Relaxed structures from a DFT study of these cases:
- Fe on Ga's site with added H near the interface of amorphous Al2O3 on amorphous InGaZnO4
- Fe on Ga's site near the interface of amorphous Al2O3 on amorphous InGaZnO4

They can include metastable forms and reference structures, such as a clean host or a free molecule. Learned potentials proposed many of the starting structures, and made any amorphous part.

A periodic cell (Al52FeGa19HIn20O158Zn20, charge -2), relaxed in r2SCAN:
271
Lattice="11 0 0 0 11 0 0 0 25.6374" pbc="T T T"
O 7.585 9.482 0.18
O 0.296 9.909 0.185
Ga 8.292 3.755 0.295
In 2.56 3.941 0.484
O 5.698 7.171 0.607
Zn 6.99 0.254 0.716
Zn 3.564 0.544 0.692
In 9.421 9.091 1.031
O 5.827 3.22 1.143
Ga 5.682 5.287 1.059
O 8.959 5.336 1.051
In 3.575 7.522 1.069
O 1.39 7.718 1.098
In 10.948 6.139 1.168
O 3.828 5.391 1.264
O 3.062 2.201 1.639
O 9.075 2.668 1.581
Zn 10.979 2.878 1.631
O 3.333 9.81 1.578
O 0.385 0.952 1.705
Zn 1.455 9.641 1.828
O 0.937 4.457 2.141
O 5.795 0.291 2.32
O 8.766 10.621 2.403
O 9.631 7.54 2.498
Ga 5.78 2.122 2.558
O 6.389 5.541 2.825
Zn 8.436 5.814 2.933
Ga 10.346 0.297 3.071
O 4.292 7.705 3.065
Ga 2.82 2.028 3.445
Zn 8.856 2.879 3.501
O 0.378 9.725 3.47
In 4.243 9.889 3.495
O 1.041 6.721 3.628
O 7.157 2.096 3.782
O 4.578 2.689 3.869
Ga 1.317 4.884 3.944
Ga 10.712 7.968 3.949
Zn 4.99 4.706 3.974
In 7.365 10.932 4.123
O 2.856 0.36 4.167
O 9.379 4.564 4.216
Zn 2.859 7.122 4.247
O 1.602 3.026 4.346
In 6.035 7.327 4.273
O 6.011 9.395 4.445
O 10.1 1.477 4.453
O 3.194 5.201 4.521
O 7.942 6.896 4.96
O 2.935 8.829 5.111
Zn 1.544 10.155 5.065
Ga 5.694 2.444 5.492
O 6.18 4.239 5.507
O 8.766 10.087 5.461
Zn 0.088 3.015 5.646
O 10.661 8.15 5.742
O 6.547 0.901 5.905
O 0.84 4.975 5.868
In 8.302 4.989 5.948
O 5.062 6.836 6.107
In 2.768 4.113 6.371
In 9.793 0.57 6.477
O 4.105 2.383 6.552
In 8.647 8.255 6.555
Zn 0.286 6.593 6.754
O 0.875 10.763 6.805
In 3.896 8.325 6.908
Zn 2.699 0.991 7.015
O 9.671 2.692 6.975
O 1.45 2.594 7.162
O 4.149 10.447 7.258
Zn 5.648 5.422 7.371
O 9.401 6.345 7.379
O 1.745 7.725 7.668
In 6.364 10.869 7.664
O 7.411 4.484 7.785
O 7.032 8.858 7.818
O 3.973 4.564 8.019
Ga 0.872 9.35 8.047
O 8.428 0.454 8.125
In 8.075 2.594 8.478
Ga 4.379 2.779 8.519
O 6.047 1.927 8.593
O 10.16 9.103 8.72
In 0.237 3.155 8.793
Zn 8.519 5.574 9.008
O 4.161 8.374 9.023
O 3.283 1.261 9.056
Ga 3.87 10.321 9.126
O 5.922 6.129 9.274
Zn 2.36 7.396 9.534
O 2.006 9.879 9.513
O 10.835 1.254 9.633
O 9.412 3.864 9.625
In 6.281 8.167 9.656
O 5.588 10.496 9.898
Zn 1.588 0.729 10.024
O 1.745 3.878 10.034
In 9.31 10.906 9.985
Ga 10.032 7.909 10.199
O 8.356 7.076 10.264
O 4.591 3.424 10.388
Ga 4.741 5.315 10.407
O 0.547 6.935 10.428
Zn 6.046 1.446 10.54
O 8.016 1.527 10.582
O 3.2 6.319 10.868
H 2.758 9.538 11.116
Ga 2.933 2.988 11.218
O 9.798 9.38 11.373
In 9.232 2.845 11.624
O 2.204 1.373 11.718
In 1.323 5.346 11.652
Fe 4.38 7.56 11.948
O 3.336 9.346 11.885
Zn 7.604 6.255 11.972
O 5.955 8.587 11.973
O 5.529 5.984 12.051
O 10.99 3.69 12.172
Zn 5.222 10.388 12.236
O 5.198 1.29 12.268
O 8.172 4.494 12.415
O 2.885 4.155 12.609
O 10.137 1.127 12.821
Ga 0.977 1.23 13.073
Ga 9.778 8.903 13.149
O 8.306 7.706 13.272
Zn 4.364 5.016 13.383
Ga 2.252 8.971 13.408
O 3.257 7.294 13.456
O 0.509 8.187 13.5
Ga 5.895 2.094 13.73
O 0.637 5.517 13.747
Ga 6.668 8.399 13.763
O 7.746 2.175 13.853
Al 0.024 3.911 13.919
O 1.535 10.683 13.913
O 5.881 3.91 14.068
Al 7.798 4.03 14.068
O 6.29 10.173 14.07
O 1.01 2.528 14.368
O 9.511 9.911 14.643
Al 0.623 6.902 14.736
In 9.299 1.044 14.799
O 9.502 3.769 14.857
O 7.528 5.537 15.059
O 3.126 9.178 15.129
O 5.736 7.554 15.219
Al 3.686 7.457 15.297
O 5.313 1.431 15.399
O 4.138 5.658 15.358
O 10.211 7.192 15.724
Al 1.96 10.403 15.653
Al 6.201 10.909 15.659
Al 5.857 5.576 15.764
O 2.006 6.744 15.773
O 3.076 3.364 15.875
Al 1.413 2.488 16.126
Al 2.499 5.021 16.118
Al 8.624 6.469 16.127
Al 9.834 8.951 16.118
O 7.834 0.273 16.24
O 2.26 0.959 16.319
Al 4.592 2.714 16.45
O 0.715 4.227 16.392
O 8.174 8.233 16.377
O 0.494 9.63 16.388
O 10.552 1.831 16.488
Al 9.858 3.537 16.69
O 5.748 4.047 16.802
O 5.537 9.729 16.781
Al 6.485 8.168 16.913
O 8.081 2.759 17.241
O 8.939 5.086 17.223
O 6.691 6.335 17.34
O 4.01 7.641 17.305
Al 7.291 4.27 17.631
O 2.746 10.13 17.722
Al 7.902 1.11 17.787
O 2.612 5.192 17.888
Al 4.216 9.29 17.851
O 4.295 1.881 17.958
O 1.554 2.505 18.114
Al 1.008 9.546 18.094
Al 2.638 1.004 18.173
Al 2.773 6.861 18.335
O 10.298 3.45 18.538
Al 1.138 4.288 18.495
O 10.186 9.052 18.536
O 1.389 7.908 18.56
O 6.487 0.489 18.656
Al 10.891 1.751 18.674
O 6.727 8.453 18.701
O 9.325 0.769 18.768
O 0.106 5.717 18.838
O 0.863 0.157 18.852
Al 7.203 6.746 19.131
Al 9.464 5.002 19.206
O 7.464 4.695 19.338
O 8.939 6.798 19.321
Al 10.699 7.392 19.25
Al 5.116 1.458 19.494
O 4.564 9.315 19.637
Al 9.49 10.255 19.655
Al 6.388 9.924 19.791
O 3.337 0.831 19.919
O 3.467 6.739 19.962
O 1.842 4.242 20.296
O 5.948 6.35 20.33
O 5.989 2.76 20.449
O 0.435 1.869 20.478
O 8.002 10.122 20.504
Al 0.978 0.162 20.734
Al 4.859 7.728 20.748
Al 6.15 4.585 20.771
O 2.051 9.709 20.831
O 5.582 0.306 20.89
O 9.774 4.683 20.939
Al 2.939 5.438 21.019
O 0.11 7.433 20.978
Al 3.75 10.397 20.974
O 10.445 10.332 21.09
Al 1.299 3.001 21.438
O 6.221 8.731 21.456
O 4.367 4.532 21.595
Al 6.6 1.624 21.818
Al 0.07 5.749 21.804
Al 1.661 8.138 21.757
O 3.632 8.282 21.994
O 1.848 6.266 22.14
Al 7.594 9.588 22.14
O 8.261 2.317 22.233
O 7.182 4.834 22.282
Al 8.862 4.175 22.378
O 1.019 0.408 22.545
O 2.686 2.436 22.464
O 0.467 3.978 22.623
O 3.873 10.919 22.766
Al 4.135 3.346 22.894
Al 10.611 10.21 22.879
O 6.992 0.079 23.003
O 9.063 9.055 22.99
O 5.605 2.377 23.11
O 9.791 5.922 23.075
Al 2.478 0.85 23.305
O 0.761 8.81 23.253
O 5.022 6.426 23.518
Al 4.155 7.902 23.618
Al 6.572 5.747 23.686
Al 9.284 7.439 23.759
Al 5.356 10.819 23.753
Al 8.709 1.716 23.861
O 9.998 0.522 24.164
O 9.314 3.533 24.167
O 7.577 7.149 24.167
O 5.372 9.107 24.231
Al 0.098 3.942 24.315
O 4.046 3.462 24.657
O 2.837 8.038 24.739
O 2.165 0.56 24.967
Al 5.707 2.633 25.007
Al 1.051 8.374 24.996
O 6.683 4.592 25.061
O 5.2 0.807 25.222
O 7.504 1.949 25.16
O 0.988 5.16 25.19
O 10.269 7.654 25.213
Al 6.573 8.217 25.188
O 0.573 2.577 25.317
Al 0.451 0.744 25.487

A periodic cell (Al52FeGa19HIn20O158Zn20, charge -1, net moment 1 μB), relaxed in r2SCAN:
271
Lattice="11 0 0 0 11 0 0 0 25.6374" pbc="T T T"
O 7.594 9.499 0.185
O 0.301 9.931 0.212
Ga 8.302 3.78 0.314
In 2.571 3.95 0.497
O 5.707 7.187 0.632
Zn 7.023 0.277 0.738
Zn 3.58 0.547 0.696
In 9.427 9.11 1.038
Ga 5.689 5.299 1.075
O 8.968 5.356 1.084
In 3.576 7.525 1.08
O 1.396 7.737 1.117
O 5.848 3.233 1.161
In 10.957 6.158 1.184
O 3.836 5.397 1.285
O 3.084 2.207 1.643
O 9.083 2.681 1.591
Zn 10.985 2.899 1.648
O 3.342 9.816 1.586
O 0.398 0.976 1.731
Zn 1.463 9.659 1.848
O 0.944 4.473 2.156
O 5.809 0.312 2.334
O 8.761 10.661 2.389
O 9.633 7.569 2.509
Ga 5.773 2.142 2.579
O 6.374 5.541 2.851
Zn 8.431 5.848 2.958
Ga 10.336 0.32 3.08
O 4.258 7.697 3.086
Ga 2.811 2.031 3.441
Zn 8.834 2.901 3.498
O 0.369 9.745 3.48
In 4.236 9.879 3.508
O 1.02 6.72 3.66
O 7.142 2.122 3.82
O 4.561 2.701 3.891
Zn 4.957 4.712 3.976
Ga 1.301 4.88 3.967
Ga 10.712 7.991 3.963
In 7.335 10.945 4.107
O 2.867 0.362 4.154
O 9.372 4.568 4.237
O 1.586 3.015 4.345
Zn 2.835 7.124 4.281
In 5.997 7.321 4.292
O 6.013 9.383 4.422
O 10.077 1.499 4.471
O 3.169 5.196 4.562
O 7.915 6.886 4.941
O 2.917 8.831 5.146
Zn 1.558 10.188 5.052
O 8.758 10.086 5.401
Ga 5.653 2.444 5.518
O 6.132 4.25 5.547
Zn 0.081 2.984 5.645
O 10.639 8.14 5.761
O 6.457 0.869 5.897
O 0.812 4.938 5.895
In 8.277 4.992 5.948
O 5.007 6.828 6.118
In 2.752 4.096 6.404
In 9.738 0.561 6.459
In 8.614 8.269 6.52
O 4.085 2.375 6.61
Zn 0.233 6.555 6.761
O 0.809 10.771 6.756
In 3.81 8.262 6.976
Zn 2.691 0.931 7.09
O 9.682 2.675 7.057
O 1.461 2.554 7.167
Zn 5.619 5.372 7.32
O 9.335 6.353 7.373
O 4.059 10.367 7.355
O 1.685 7.676 7.684
O 6.984 8.848 7.738
In 6.25 10.845 7.656
O 7.419 4.419 7.793
Ga 0.794 9.322 7.94
O 8.344 0.471 8.079
O 3.945 4.547 8.099
In 8.03 2.587 8.542
Ga 4.308 2.718 8.596
O 10.044 9.125 8.586
O 5.987 1.921 8.665
In 0.165 3.049 8.728
Zn 8.449 5.578 8.991
O 3.239 1.18 9.102
O 4.131 8.285 9.118
O 5.923 6.111 9.188
Ga 3.781 10.181 9.27
O 1.871 9.786 9.431
Zn 2.156 7.464 9.644
In 6.285 8.16 9.591
O 10.852 1.199 9.651
O 9.544 4.048 9.776
O 5.61 10.393 9.822
In 9.281 10.908 9.886
Zn 1.592 0.601 10.114
O 1.472 4.014 10.078
Ga 9.854 7.986 10.076
Ga 4.618 5.316 10.19
O 8.223 7.108 10.231
O 0.286 6.909 10.307
O 4.366 3.46 10.436
Zn 6.005 1.258 10.529
O 7.985 1.532 10.521
O 3.178 6.358 10.813
Ga 2.682 3.19 11.222
In 0.034 5.096 11.254
O 9.713 9.406 11.29
O 2.149 1.515 11.712
Fe 4.309 7.576 11.795
O 3.422 9.329 11.789
In 9.041 2.603 11.892
O 5.45 5.976 11.911
Zn 7.502 6.276 11.955
O 5.931 8.51 12.027
H 2.663 5.262 12.198
O 5.22 1.2 12.259
O 10.865 3.36 12.346
O 8.243 4.56 12.424
Zn 5.052 10.305 12.379
O 2.82 4.406 12.663
O 10.088 0.878 12.852
Ga 0.909 1.218 13.025
Ga 9.814 8.967 13.076
O 8.346 7.73 13.238
O 0.582 8.254 13.344
Ga 2.335 9.056 13.271
Zn 4.524 5.056 13.402
O 0.279 5.55 13.428
O 3.467 7.323 13.416
Ga 5.93 2.03 13.681
O 7.803 2.151 13.74
Ga 6.728 8.428 13.776
O 1.592 10.713 13.862
O 5.926 3.842 13.965
Al 0.064 3.925 14.096
Al 7.786 4.068 14.063
O 6.307 10.19 14.095
O 1.021 2.445 14.349
Al 0.616 6.878 14.464
O 9.524 9.871 14.638
In 9.335 0.997 14.847
O 9.431 3.724 14.884
O 7.504 5.563 15.063
O 3.142 9.184 15.069
Al 3.696 7.477 15.264
O 5.808 7.598 15.261
O 5.364 1.457 15.388
O 4.199 5.681 15.354
O 2.005 6.679 15.488
O 10.285 7.178 15.579
Al 1.985 10.41 15.6
Al 6.21 10.922 15.684
O 3.118 3.378 15.824
Al 5.878 5.71 15.875
O 0.704 4.255 15.98
Al 2.494 5.028 16.026
Al 8.725 6.455 16.027
Al 1.459 2.494 16.078
Al 9.922 8.902 16.062
O 7.848 0.303 16.251
O 2.284 0.959 16.305
Al 4.637 2.754 16.427
O 8.281 8.186 16.408
O 0.532 9.64 16.373
O 10.572 1.849 16.515
Al 9.82 3.535 16.686
O 5.789 4.089 16.782
O 5.574 9.727 16.807
Al 6.597 8.213 16.941
O 8.961 5.128 17.204
O 8.101 2.792 17.276
O 3.938 7.639 17.259
O 6.665 6.378 17.412
Al 7.312 4.316 17.645
O 2.783 10.147 17.72
Al 7.919 1.137 17.808
O 2.511 5.223 17.8
Al 4.228 9.27 17.844
O 4.325 1.925 17.937
O 1.584 2.583 18.039
Al 2.669 1.028 18.144
Al 1.04 9.576 18.086
Al 2.764 6.858 18.346
O 10.363 3.51 18.494
Al 10.921 1.776 18.618
Al 1.188 4.298 18.645
O 1.404 7.928 18.551
O 10.235 9.09 18.571
O 6.503 0.518 18.656
O 6.799 8.5 18.721
O 0.912 0.208 18.818
O 9.354 0.802 18.769
O 0.15 5.74 18.899
Al 9.492 5.039 19.227
Al 7.241 6.784 19.165
O 8.978 6.825 19.347
Al 10.729 7.433 19.281
O 7.509 4.726 19.352
Al 5.136 1.497 19.485
O 4.586 9.315 19.631
Al 9.507 10.289 19.666
Al 6.408 9.955 19.804
O 3.36 0.873 19.895
O 3.497 6.717 19.945
O 1.918 4.238 20.336
O 0.483 1.923 20.43
O 5.98 6.378 20.352
O 6.015 2.787 20.453
O 8.019 10.177 20.522
Al 1.008 0.207 20.714
Al 6.18 4.611 20.794
Al 4.879 7.75 20.756
O 2.083 9.75 20.833
O 5.585 0.334 20.882
O 9.808 4.692 20.951
O 0.137 7.474 21.006
Al 3.78 10.448 20.957
Al 2.981 5.467 21.07
O 10.477 10.38 21.086
Al 1.326 2.998 21.477
O 6.238 8.764 21.456
O 4.408 4.559 21.627
Al 6.619 1.644 21.83
Al 0.086 5.781 21.826
Al 1.684 8.18 21.779
O 3.64 8.262 21.998
O 8.284 2.337 22.248
O 1.861 6.286 22.156
Al 7.613 9.615 22.151
O 7.21 4.856 22.299
Al 8.888 4.195 22.394
O 1.037 0.481 22.524
O 2.725 2.456 22.486
O 0.487 3.993 22.641
O 3.89 10.929 22.763
Al 4.168 3.369 22.921
Al 10.636 10.257 22.877
O 6.996 0.098 23.006
O 9.089 9.083 22.987
O 5.631 2.399 23.124
O 9.801 5.949 23.081
Al 2.501 0.863 23.313
O 0.795 8.872 23.267
O 5.039 6.437 23.547
Al 4.163 7.908 23.632
Al 6.593 5.765 23.705
Al 9.294 7.468 23.766
Al 5.368 10.828 23.764
Al 8.732 1.742 23.878
O 10.025 0.548 24.171
O 9.334 3.556 24.187
O 7.59 7.175 24.18
O 5.377 9.117 24.241
Al 0.118 3.955 24.334
O 4.07 3.478 24.68
O 2.842 8.044 24.75
O 2.175 0.559 24.97
Al 5.726 2.639 25.026
Al 1.06 8.403 25.011
O 6.704 4.614 25.083
O 5.213 0.818 25.231
O 7.522 1.962 25.173
O 1 5.178 25.207
O 10.286 7.677 25.216
Al 6.577 8.232 25.205
O 0.599 2.593 25.338
Al 0.468 0.761 25.508

A periodic cell (Al52FeGa19HIn20O158Zn20, charge -1, net moment 1 μB), relaxed in r2SCAN:
271
Lattice="11 0 0 0 11 0 0 0 25.6374" pbc="T T T"
O 7.597 9.478 0.235
Ga 8.303 3.738 0.322
O 0.289 9.911 0.254
In 2.578 3.938 0.498
Zn 6.915 0.238 0.653
Zn 3.573 0.517 0.672
O 5.728 7.182 0.669
Ga 5.705 5.292 1.088
O 8.98 5.313 1.098
In 3.589 7.503 1.083
O 1.398 7.705 1.128
In 9.428 9.079 1.089
O 5.865 3.213 1.18
In 10.96 6.129 1.164
O 3.849 5.378 1.309
O 3.096 2.187 1.622
O 9.079 2.641 1.612
O 3.366 9.774 1.566
Zn 10.981 2.872 1.651
O 0.412 0.954 1.76
Zn 1.493 9.626 1.847
O 0.936 4.448 2.171
O 5.78 0.269 2.283
O 9.68 7.51 2.546
O 8.844 10.544 2.547
Ga 5.818 2.079 2.57
O 6.409 5.53 2.872
Zn 8.467 5.778 2.969
Ga 10.418 0.278 3.146
O 4.335 7.679 3.089
Ga 2.868 1.993 3.418
Zn 8.868 2.811 3.528
O 0.444 9.691 3.506
In 4.338 9.858 3.452
O 1.11 6.683 3.699
O 7.174 2.011 3.819
O 4.616 2.643 3.889
Zn 5.01 4.661 3.99
Ga 1.351 4.83 3.964
Ga 10.79 7.936 3.977
O 2.938 0.311 4.09
In 7.487 10.903 4.24
O 1.636 2.949 4.338
O 9.344 4.502 4.251
Zn 2.933 7.077 4.304
In 6.083 7.313 4.29
O 6.106 9.382 4.409
O 10.091 1.421 4.541
O 3.213 5.13 4.554
O 7.963 6.862 5.018
Zn 1.669 10.16 5.023
O 3.016 8.804 5.135
Ga 5.708 2.364 5.526
O 6.181 4.172 5.531
O 8.817 10.063 5.647
Zn 0.104 2.859 5.651
O 10.702 8.06 5.774
O 0.828 4.827 5.86
O 6.656 0.892 6.008
In 8.288 4.939 5.969
O 5.048 6.773 6.066
In 2.77 3.969 6.356
O 4.12 2.258 6.571
Zn 0.307 6.446 6.735
In 8.727 8.188 6.665
O 0.881 10.687 6.713
In 9.823 0.479 6.751
In 3.924 8.243 6.955
Zn 2.717 0.858 7.125
O 9.708 2.588 7.081
O 1.47 2.466 7.165
Zn 5.629 5.331 7.322
O 4.204 10.347 7.287
O 9.428 6.206 7.377
O 1.798 7.55 7.572
In 6.418 10.78 7.721
O 7.418 4.385 7.793
O 7.012 8.738 7.767
Ga 0.834 9.157 7.794
O 3.968 4.454 7.993
O 8.437 0.379 8.377
O 10.134 8.882 8.468
In 8.032 2.527 8.56
Ga 4.374 2.665 8.553
O 6.027 1.837 8.664
In 0.232 3.016 8.799
Zn 8.508 5.492 9.014
O 3.296 1.109 9.106
O 4.198 8.28 9.082
O 5.877 6.091 9.156
O 1.994 9.687 9.201
Ga 3.892 10.189 9.178
O 10.921 1.038 9.412
Zn 2.222 7.571 9.576
In 6.298 8.111 9.649
O 9.431 3.814 9.663
O 5.701 10.349 9.793
O 1.648 3.911 9.994
Zn 1.575 0.373 10.117
Ga 9.918 7.938 10.074
Ga 4.629 5.307 10.249
O 8.265 7.043 10.187
In 9.345 0.187 10.421
O 4.504 3.422 10.355
O 0.426 6.98 10.411
Zn 5.998 1.2 10.594
O 7.904 1.7 10.673
O 3.107 6.342 10.757
Ga 2.867 3.033 11.18
O 9.424 9.321 11.273
H 0.796 10.124 11.328
O 2.125 1.435 11.621
In 1.204 5.336 11.586
In 9.113 3.04 11.725
O 5.43 6.013 11.846
Zn 7.428 6.351 11.945
Fe 4.231 7.568 11.868
O 3.325 9.27 11.86
O 5.822 8.555 12.034
O 5.116 1.189 12.288
O 10.983 3.592 12.3
O 10.003 1.048 12.524
O 8.124 4.675 12.466
O 2.798 4.205 12.567
Ga 1.645 9.54 12.557
Zn 4.778 10.318 12.663
Ga 0.81 1.443 12.887
Ga 9.611 8.912 13.083
O 8.191 7.72 13.286
O 0.408 8.318 13.296
Zn 4.287 5.107 13.388
O 3.607 7.044 13.461
O 0.485 5.66 13.573
Ga 5.853 2.112 13.663
O 7.73 2.244 13.763
Ga 6.572 8.441 13.798
O 1.438 10.883 13.795
O 5.806 3.926 13.946
Al 0.039 4.042 14.105
Al 7.687 4.116 14.082
O 6.218 10.215 14.114
O 0.823 2.461 14.364
Al 0.636 7.06 14.548
O 9.463 9.989 14.565
In 9.273 1.124 14.755
O 9.393 3.827 14.851
O 7.431 5.592 15.104
O 3.194 9.264 15.061
Al 3.638 7.557 15.244
O 5.739 7.625 15.294
O 5.302 1.507 15.371
Al 1.964 10.424 15.442
O 4.104 5.719 15.496
O 10.202 7.287 15.54
O 1.964 6.803 15.614
Al 6.162 10.983 15.694
O 3.029 3.403 15.818
Al 5.793 5.739 15.895
O 0.647 4.288 16.021
Al 8.661 6.525 16.023
Al 9.839 9.017 16.039
Al 1.39 2.501 16.07
Al 2.446 5.086 16.063
O 7.814 0.377 16.216
O 2.211 0.949 16.269
O 0.505 9.671 16.295
Al 4.572 2.805 16.409
O 8.204 8.268 16.379
O 10.495 1.892 16.503
Al 9.8 3.605 16.671
O 5.743 4.114 16.798
O 5.559 9.793 16.837
Al 6.528 8.25 16.955
O 8.949 5.202 17.204
O 8.076 2.868 17.259
O 3.949 7.692 17.319
O 6.642 6.409 17.425
Al 7.28 4.389 17.628
Al 7.894 1.206 17.775
O 2.472 5.252 17.837
Al 4.188 9.332 17.836
O 2.751 10.207 17.799
O 4.277 1.954 17.916
O 1.534 2.591 18.03
Al 1.011 9.619 18.015
Al 2.628 1.052 18.116
Al 2.734 6.906 18.339
O 10.332 3.551 18.497
O 1.365 7.979 18.536
O 10.184 9.128 18.508
Al 10.874 1.808 18.613
Al 1.149 4.322 18.647
O 6.484 0.585 18.65
O 6.768 8.534 18.735
O 0.836 0.221 18.814
O 9.303 0.852 18.768
O 0.126 5.777 18.924
Al 9.463 5.084 19.22
Al 7.216 6.825 19.173
O 7.485 4.773 19.35
Al 10.705 7.481 19.266
O 8.953 6.873 19.362
Al 5.105 1.554 19.464
O 4.569 9.371 19.645
Al 9.485 10.324 19.634
Al 6.385 10.009 19.784
O 3.324 0.94 19.898
O 3.455 6.757 19.952
O 1.893 4.246 20.342
O 0.447 1.936 20.431
O 5.955 6.419 20.37
O 5.987 2.837 20.451
O 7.999 10.199 20.506
Al 0.976 0.217 20.695
Al 4.845 7.795 20.744
Al 6.166 4.653 20.793
O 5.568 0.389 20.877
O 9.776 4.726 20.947
O 2.079 9.78 20.857
Al 3.757 10.514 20.927
O 0.119 7.515 21.001
Al 2.951 5.489 21.06
O 10.449 10.379 21.072
Al 1.303 3.003 21.474
O 6.201 8.804 21.484
O 4.382 4.597 21.644
Al 6.601 1.685 21.809
Al 0.055 5.81 21.8
Al 1.676 8.193 21.774
O 3.614 8.232 22.022
Al 7.604 9.632 22.13
O 8.274 2.352 22.247
O 1.818 6.285 22.156
O 7.202 4.868 22.309
Al 8.888 4.202 22.394
O 1.001 0.494 22.521
O 2.699 2.47 22.508
O 0.431 3.97 22.638
O 3.871 10.938 22.75
Al 4.149 3.388 22.919
Al 10.619 10.255 22.861
O 6.997 0.117 23.005
O 9.069 9.088 22.989
O 5.623 2.426 23.122
O 9.796 5.958 23.09
Al 2.473 0.861 23.304
O 0.778 8.876 23.282
O 5.039 6.438 23.633
Al 4.157 7.905 23.645
Al 6.594 5.761 23.723
Al 5.356 10.824 23.722
Al 9.288 7.477 23.769
Al 8.708 1.72 23.867
O 10.006 0.532 24.187
O 9.318 3.544 24.21
O 7.594 7.169 24.204
Al 0.107 3.924 24.334
O 5.37 9.126 24.264
O 4.068 3.485 24.688
O 2.836 8.041 24.769
O 2.153 0.529 24.965
Al 5.721 2.651 25.018
Al 1.053 8.398 25.017
O 6.704 4.602 25.104
O 5.196 0.817 25.197
O 7.507 1.949 25.175
O 1.004 5.141 25.211
O 10.274 7.67 25.237
Al 6.573 8.223 25.213
O 0.585 2.568 25.355
Al 0.451 0.737 25.517
